Relaxed surfaces of NiCu15 (P-6m2)

Miller indices refer to the conventional cell with roughly a = 5.1 Å, c = 8.4 Å. A slab's termination, or an adsorbate's site, needn't be the most stable one. Unless it was free, the lattice is the bulk crystal's, which may come from another functional.

A (0001) slab (30 Cu and 2 Ni atoms), relaxed in r2SCAN with the first 16 atoms held:
32
Lattice="5.0417 0 0 -2.5208 4.3662 0 0 0 28.6132" pbc="T T F"
Cu 1.255 0.725 11.196
Cu 3.787 0.725 11.196
Cu 0 2.911 11.206
Cu 2.521 2.917 11.196
Cu 0 0 13.273
Cu 2.521 0.002 13.273
Cu 1.262 2.182 13.273
Cu 3.779 2.182 13.273
Cu 1.255 0.725 15.35
Cu 3.787 0.725 15.35
Cu 0 2.911 15.34
Cu 2.521 2.917 15.35
Ni 0 0 17.408
Cu 2.521 0 17.408
Cu -1.26 2.183 17.408
Cu 1.26 2.183 17.408
Cu 1.258 0.726 7.106
Cu 3.784 0.726 7.106
Cu 0 2.911 7.095
Cu 2.521 2.914 7.106
Ni 0 0 9.13
Cu 2.521 0 9.14
Cu -1.26 2.183 9.14
Cu 1.26 2.183 9.14
Cu 1.254 0.724 19.465
Cu 3.787 0.724 19.465
Cu 0 2.911 19.472
Cu 2.521 2.918 19.465
Cu 0 0 21.523
Cu 2.521 0.001 21.523
Cu 1.261 2.183 21.523
Cu 3.781 2.183 21.523

A (0001) slab (30 Cu and 2 Ni atoms), relaxed in r2SCAN with the first 16 atoms held:
32
Lattice="5.0417 0 0 -2.5208 4.3662 0 0 0 28.6218" pbc="T T F"
Cu 0 0 11.205
Cu 2.521 0.002 11.205
Cu 1.262 2.182 11.205
Cu 3.779 2.182 11.205
Cu 1.255 0.725 13.282
Cu 3.787 0.725 13.282
Cu 0 2.911 13.272
Cu 2.521 2.917 13.282
Ni 0 0 15.34
Cu 2.521 0 15.34
Cu -1.26 2.183 15.34
Cu 1.26 2.183 15.34
Cu 1.255 0.725 17.398
Cu 3.787 0.725 17.398
Cu 0 2.911 17.408
Cu 2.521 2.917 17.398
Ni 0 0 7.148
Cu 2.521 0.001 7.074
Cu 1.261 2.182 7.074
Cu 3.78 2.182 7.074
Cu 1.257 0.726 9.125
Cu 3.784 0.726 9.125
Cu 0 2.911 9.126
Cu 2.521 2.914 9.125
Cu 0 0 19.473
Cu 2.521 0.001 19.473
Cu 1.262 2.182 19.473
Cu 3.78 2.182 19.473
Cu 1.26 0.728 21.529
Cu 3.781 0.728 21.529
Cu 0 2.911 21.525
Cu 2.521 2.911 21.529

A (10-10) slab (45 Cu and 3 Ni atoms), relaxed in r2SCAN with the first 16 atoms held:
48
Lattice="5.0417 0 0 0 8.2701 0 0 0 25.7811" pbc="T T F"
Cu 1.255 2.058 11.436
Cu 3.787 2.058 11.436
Cu 1.255 6.212 11.436
Cu 3.787 6.212 11.436
Ni 0 0 12.161
Cu 2.521 0 12.161
Cu 0 4.135 12.161
Cu 2.521 4.135 12.159
Cu 0 2.058 13.61
Cu 2.521 2.068 13.616
Cu 0 6.212 13.61
Cu 2.521 6.202 13.616
Cu 1.26 0 14.344
Cu 3.781 0 14.344
Cu 1.259 4.135 14.345
Cu 3.783 4.135 14.345
Cu 1.269 2.044 7.174
Cu 3.773 2.044 7.174
Cu 1.269 6.226 7.174
Cu 3.773 6.226 7.174
Cu 0 4.135 7.741
Cu 2.521 4.135 7.745
Cu 0 0 7.755
Ni 2.521 0 7.819
Cu 0 2.071 9.269
Cu 2.521 2.064 9.276
Cu 0 6.199 9.269
Cu 2.521 6.206 9.276
Cu 1.258 0 9.979
Cu 3.784 0 9.979
Cu 1.262 4.135 9.975
Cu 3.779 4.135 9.975
Cu 1.266 2.057 15.802
Cu 3.776 2.057 15.802
Cu 1.266 6.213 15.802
Cu 3.776 6.213 15.802
Cu 0 0 16.497
Ni 2.521 0 16.507
Cu 0 4.135 16.503
Cu 2.521 4.135 16.505
Cu 0 2.069 18.02
Cu 2.521 2.062 18.005
Cu 0 6.201 18.02
Cu 2.521 6.208 18.005
Cu 1.263 0 18.587
Cu 3.778 0 18.587
Cu 1.262 4.135 18.608
Cu 3.78 4.135 18.608

A (10-11) slab (45 Cu and 3 Ni atoms), relaxed in r2SCAN with the first 16 atoms held:
48
Lattice="5.0417 0 0 2.5208 9.3519 0 0 0 24.1163" pbc="T T F"
Cu 1.26 4.256 10.933
Cu 3.781 4.256 10.933
Cu 2.521 8.932 10.933
Cu 5.042 8.933 10.931
Cu 2.521 6.419 11.245
Cu 1.255 1.754 11.262
Cu 3.787 1.754 11.262
Cu 5.042 6.424 11.255
Cu 2.521 3.236 12.864
Ni 5.042 3.236 12.864
Cu 3.779 7.912 12.865
Cu 6.304 7.912 12.865
Cu 2.521 0.728 13.185
Cu 5.042 0.74 13.184
Cu 3.787 5.395 13.184
Cu 6.297 5.395 13.184
Cu 2.522 1.616 7.135
Cu 5.043 1.62 7.134
Cu 3.776 6.285 7.148
Cu 6.307 6.285 7.148
Cu 1.268 3.779 7.414
Cu 3.776 3.779 7.414
Cu 5.042 8.445 7.394
Cu 2.521 8.453 7.395
Cu 1.263 0.575 8.995
Cu 3.781 0.575 8.995
Ni 2.521 5.247 8.989
Cu 5.042 5.252 9.001
Cu 2.521 2.772 9.338
Cu 5.042 2.761 9.334
Cu 3.775 7.427 9.332
Cu 6.308 7.426 9.333
Cu 1.253 2.228 14.775
Cu 3.787 2.228 14.774
Cu 2.521 6.892 14.786
Cu 5.042 6.898 14.794
Cu 2.52 4.406 15.135
Cu 5.041 4.402 15.121
Cu 3.781 9.086 15.122
Cu 6.302 9.087 15.122
Ni 2.519 1.234 16.636
Cu 5.041 1.205 16.72
Cu 3.787 5.888 16.731
Cu 6.297 5.888 16.732
Cu 1.26 3.349 16.987
Cu 3.78 3.349 16.986
Cu 2.522 8.044 16.985
Cu 5.043 8.085 16.986

A (20-21) slab (75 Cu and 5 Ni atoms), relaxed in r2SCAN with the first 32 atoms held:
80
Lattice="5.0417 0 0 2.5208 17.1067 0 0 0 24.8655" pbc="T T F"
Cu 1.26 6.325 10.407
Cu 3.781 6.325 10.407
Ni 2.521 14.878 10.407
Cu 5.042 14.878 10.407
Cu 1.255 3.962 11.292
Cu 3.787 3.962 11.292
Cu 2.521 12.518 11.282
Cu 5.042 12.507 11.286
Cu 2.521 1.77 11.46
Cu 5.042 1.769 11.462
Cu 3.779 10.322 11.463
Cu 6.304 10.322 11.463
Cu 1.255 7.942 12.342
Cu 3.787 7.942 12.342
Cu 2.521 16.498 12.333
Cu 5.042 16.506 12.342
Cu 2.521 5.767 12.517
Ni 5.042 5.767 12.517
Cu 3.781 14.321 12.517
Cu 6.302 14.321 12.517
Cu 2.521 3.396 13.397
Cu 5.042 3.407 13.393
Cu 3.787 11.958 13.402
Cu 6.297 11.958 13.402
Cu 1.259 1.212 13.574
Cu 3.783 1.212 13.574
Cu 2.521 9.766 13.571
Cu 5.042 9.765 13.573
Cu 5.042 7.388 14.444
Cu 2.521 7.395 14.453
Cu 3.787 15.939 14.453
Cu 6.297 15.939 14.453
Cu 1.269 5.063 7.187
Cu 3.773 5.063 7.187
Cu 2.521 2.901 7.304
Cu 5.042 2.905 7.303
Cu 2.521 0.507 8.122
Cu 5.042 0.515 8.119
Cu 3.773 9.028 8.226
Cu 6.31 9.028 8.226
Ni 2.521 6.884 8.32
Cu 5.042 6.901 8.257
Cu 3.775 15.459 8.369
Cu 6.308 15.459 8.369
Cu 2.521 4.519 9.221
Cu 5.042 4.517 9.215
Cu 3.775 13.084 9.197
Cu 6.308 13.084 9.197
Cu 1.261 2.306 9.35
Cu 3.78 2.306 9.35
Cu 2.521 10.904 9.312
Cu 5.042 10.907 9.31
Cu 3.776 17.06 10.242
Cu 6.308 17.06 10.242
Cu 2.521 8.502 10.259
Cu 5.042 8.506 10.254
Cu 1.254 5.208 14.604
Cu 3.787 5.208 14.604
Cu 2.521 13.774 14.596
Ni 5.042 13.77 14.603
Cu 1.26 2.866 15.504
Cu 3.782 2.866 15.504
Cu 2.521 11.361 15.539
Cu 5.042 11.374 15.528
Cu 2.521 0.659 15.648
Cu 5.042 0.651 15.644
Cu 3.784 9.191 15.678
Cu 6.299 9.191 15.678
Cu 1.261 6.801 16.507
Cu 3.781 6.801 16.507
Ni 2.521 4.667 16.646
Cu 3.784 13.234 16.607
Cu 6.299 13.234 16.607
Cu 2.521 15.392 16.607
Cu 5.042 15.387 16.585
Cu 5.042 4.661 16.732
Cu 2.521 2.333 17.546
Cu 5.042 2.298 17.556
Cu 1.264 0.159 17.69
Cu 3.777 0.159 17.69
